Relaxed structures: HfTaGaC

In HfTaGaC, one Ga atom in 8 was replaced by Ge or In. All runs used one cell of 32 atoms, in which the atoms and the lattice relaxed.

HfTaGaC (P-3m1), relaxed in r2SCAN+SOC:
{"group": "P-3m1", "cell": {"a": 3.195, "c": 13.673}, "sites": [["C", "1a", 0, 0, 0], ["C", "1b", 0, 0, 0.5], ["Ga", "2d", "1/3", "2/3", 0.7437], ["Hf", "2d", "1/3", "2/3", 0.0929], ["Ta", "2d", "1/3", "2/3", 0.413]]}

HfTaGaC (P-3m1), relaxed in HSE06:
{"group": "P-3m1", "cell": {"a": 3.192, "c": 13.748}, "sites": [["C", "1a", 0, 0, 0], ["C", "1b", 0, 0, 0.5], ["Ga", "2d", "1/3", "2/3", 0.2568], ["Hf", "2d", "1/3", "2/3", 0.9078], ["Ta", "2d", "1/3", "2/3", 0.5861]]}

Ge substituting for Ga in HfTaGaC (P-3m1), 1 in 8, relaxed in r2SCAN:
{"group": "P3m1", "cell": {"a": 6.398, "c": 13.623}, "sites": [["C", "1b", "1/3", "2/3", 0.5014], ["C", "1b", "1/3", "2/3", 0.9987], ["C", "3d", 0.3317, 0.1659, 0.5004], ["C", "3d", 0.3323, 0.1662, 0.9995], ["Ga", "1c", "2/3", "1/3", 0.2567], ["Ga", "3d", 0.1676, 0.3353, 0.2565], ["Ga", "3d", 0.5047, 0.0093, 0.7437], ["Ge", "1a", 0, 0, 0.7425], ["Hf", "1a", 0, 0, 0.0926], ["Hf", "1c", "2/3", "1/3", 0.9073], ["Hf", "3d", 0.0005, 0.5003, 0.0925], ["Hf", "3d", 0.1668, 0.3336, 0.9051], ["Ta", "1a", 0, 0, 0.4133], ["Ta", "1c", "2/3", "1/3", 0.5862], ["Ta", "3d", 0.0008, 0.5004, 0.4137], ["Ta", "3d", 0.1662, 0.3325, 0.589]]}

Ge substituting for Ga in HfTaGaC (P-3m1), 1 in 8, relaxed in PBEsol:
{"group": "P3m1", "cell": {"a": 6.353, "c": 13.593}, "sites": [["C", "1b", "1/3", "2/3", 0.5013], ["C", "1b", "1/3", "2/3", 0.9988], ["C", "3d", 0.332, 0.166, 0.5004], ["C", "3d", 0.3324, 0.1662, 0.9995], ["Ga", "1c", "2/3", "1/3", 0.2565], ["Ga", "3d", 0.1676, 0.3352, 0.2562], ["Ga", "3d", 0.504, 0.008, 0.7439], ["Ge", "1a", 0, 0, 0.7428], ["Hf", "1a", 0, 0, 0.0925], ["Hf", "1c", "2/3", "1/3", 0.9073], ["Hf", "3d", 0.0005, 0.5002, 0.0923], ["Hf", "3d", 0.1668, 0.3335, 0.9055], ["Ta", "1a", 0, 0, 0.4134], ["Ta", "1c", "2/3", "1/3", 0.5862], ["Ta", "3d", 0.0007, 0.5003, 0.4138], ["Ta", "3d", 0.1662, 0.3325, 0.5887]]}

Ge substituting for Ga in HfTaGaC (P-3m1), 1 in 8, relaxed in HSE06:
{"group": "P3m1", "cell": {"a": 6.389, "c": 13.681}, "sites": [["C", "1b", "1/3", "2/3", 0.5016], ["C", "1b", "1/3", "2/3", 0.9986], ["C", "3d", 0.3318, 0.1659, 0.5005], ["C", "3d", 0.3323, 0.1662, 0.9994], ["Ga", "1c", "2/3", "1/3", 0.2573], ["Ga", "3d", 0.1677, 0.3355, 0.2569], ["Ga", "3d", 0.5045, 0.009, 0.7433], ["Ge", "1a", 0, 0, 0.7419], ["Hf", "1a", 0, 0, 0.0919], ["Hf", "1c", "2/3", "1/3", 0.9077], ["Hf", "3d", 0.0005, 0.5003, 0.0918], ["Hf", "3d", 0.1667, 0.3335, 0.9056], ["Ta", "1a", 0, 0, 0.4143], ["Ta", "1c", "2/3", "1/3", 0.5853], ["Ta", "3d", 0.0008, 0.5004, 0.4147], ["Ta", "3d", 0.1661, 0.3322, 0.5882]]}

In substituting for Ga in HfTaGaC (P-3m1), 1 in 8, relaxed in r2SCAN:
{"group": "P3m1", "cell": {"a": 6.4, "c": 13.813}, "sites": [["C", "1b", "1/3", "2/3", 0.0038], ["C", "1b", "1/3", "2/3", 0.4962], ["C", "3d", 0.3343, 0.1671, 0.0021], ["C", "3d", 0.3347, 0.1673, 0.4979], ["Ga", "1c", "2/3", "1/3", 0.2563], ["Ga", "3d", 0.0074, 0.5037, 0.7432], ["Ga", "3d", 0.1655, 0.331, 0.2563], ["Hf", "1a", 0, 0, 0.094], ["Hf", "1c", "2/3", "1/3", 0.9085], ["Hf", "3d", 0.1681, 0.3361, 0.9119], ["Hf", "3d", 0.5005, 0.0011, 0.0947], ["In", "1a", 0, 0, 0.7447], ["Ta", "1a", 0, 0, 0.4119], ["Ta", "1c", "2/3", "1/3", 0.5857], ["Ta", "3d", 0.1682, 0.3365, 0.5825], ["Ta", "3d", 0.5006, 0.0012, 0.4112]]}

In substituting for Ga in HfTaGaC (P-3m1), 1 in 8, relaxed in PBEsol:
{"group": "P3m1", "cell": {"a": 6.357, "c": 13.774}, "sites": [["C", "1b", "1/3", "2/3", 0.0037], ["C", "1b", "1/3", "2/3", 0.4964], ["C", "3d", 0.3342, 0.1671, 0.002], ["C", "3d", 0.3344, 0.1672, 0.4979], ["Ga", "1c", "2/3", "1/3", 0.2561], ["Ga", "3d", 0.0059, 0.503, 0.7434], ["Ga", "3d", 0.1657, 0.3314, 0.2561], ["Hf", "1a", 0, 0, 0.0937], ["Hf", "1c", "2/3", "1/3", 0.9088], ["Hf", "3d", 0.168, 0.3361, 0.9119], ["Hf", "3d", 0.5005, 0.001, 0.0945], ["In", "1a", 0, 0, 0.7448], ["Ta", "1a", 0, 0, 0.4121], ["Ta", "1c", "2/3", "1/3", 0.5853], ["Ta", "3d", 0.1681, 0.3363, 0.5825], ["Ta", "3d", 0.5005, 0.001, 0.4115]]}

In substituting for Ga in HfTaGaC (P-3m1), 1 in 8, relaxed in r2SCAN+SOC:
{"group": "P3m1", "cell": {"a": 6.397, "c": 13.804}, "sites": [["C", "1b", "1/3", "2/3", 0.0037], ["C", "1b", "1/3", "2/3", 0.4962], ["C", "3d", 0.3343, 0.1671, 0.002], ["C", "3d", 0.3346, 0.1673, 0.4979], ["Ga", "1c", "2/3", "1/3", 0.2562], ["Ga", "3d", 0.0074, 0.5037, 0.7433], ["Ga", "3d", 0.1655, 0.3311, 0.2563], ["Hf", "1a", 0, 0, 0.094], ["Hf", "1c", "2/3", "1/3", 0.9085], ["Hf", "3d", 0.1681, 0.3361, 0.9119], ["Hf", "3d", 0.5005, 0.001, 0.0947], ["In", "1a", 0, 0, 0.7447], ["Ta", "1a", 0, 0, 0.4119], ["Ta", "1c", "2/3", "1/3", 0.5857], ["Ta", "3d", 0.1682, 0.3365, 0.5824], ["Ta", "3d", 0.5006, 0.0011, 0.4112]]}

In substituting for Ga in HfTaGaC (P-3m1), 1 in 8, relaxed in HSE06:
{"group": "P3m1", "cell": {"a": 6.392, "c": 13.875}, "sites": [["C", "1b", "1/3", "2/3", 0.0035], ["C", "1b", "1/3", "2/3", 0.4966], ["C", "3d", 0.3342, 0.1671, 0.002], ["C", "3d", 0.3345, 0.1672, 0.4979], ["Ga", "1c", "2/3", "1/3", 0.2568], ["Ga", "3d", 0.0057, 0.5029, 0.7426], ["Ga", "3d", 0.1657, 0.3314, 0.2568], ["Hf", "1a", 0, 0, 0.0932], ["Hf", "1c", "2/3", "1/3", 0.9093], ["Hf", "3d", 0.1679, 0.3358, 0.9122], ["Hf", "3d", 0.5005, 0.0009, 0.0939], ["In", "1a", 0, 0, 0.7442], ["Ta", "1a", 0, 0, 0.4129], ["Ta", "1c", "2/3", "1/3", 0.5846], ["Ta", "3d", 0.1681, 0.3361, 0.5818], ["Ta", "3d", 0.5005, 0.001, 0.4123]]}
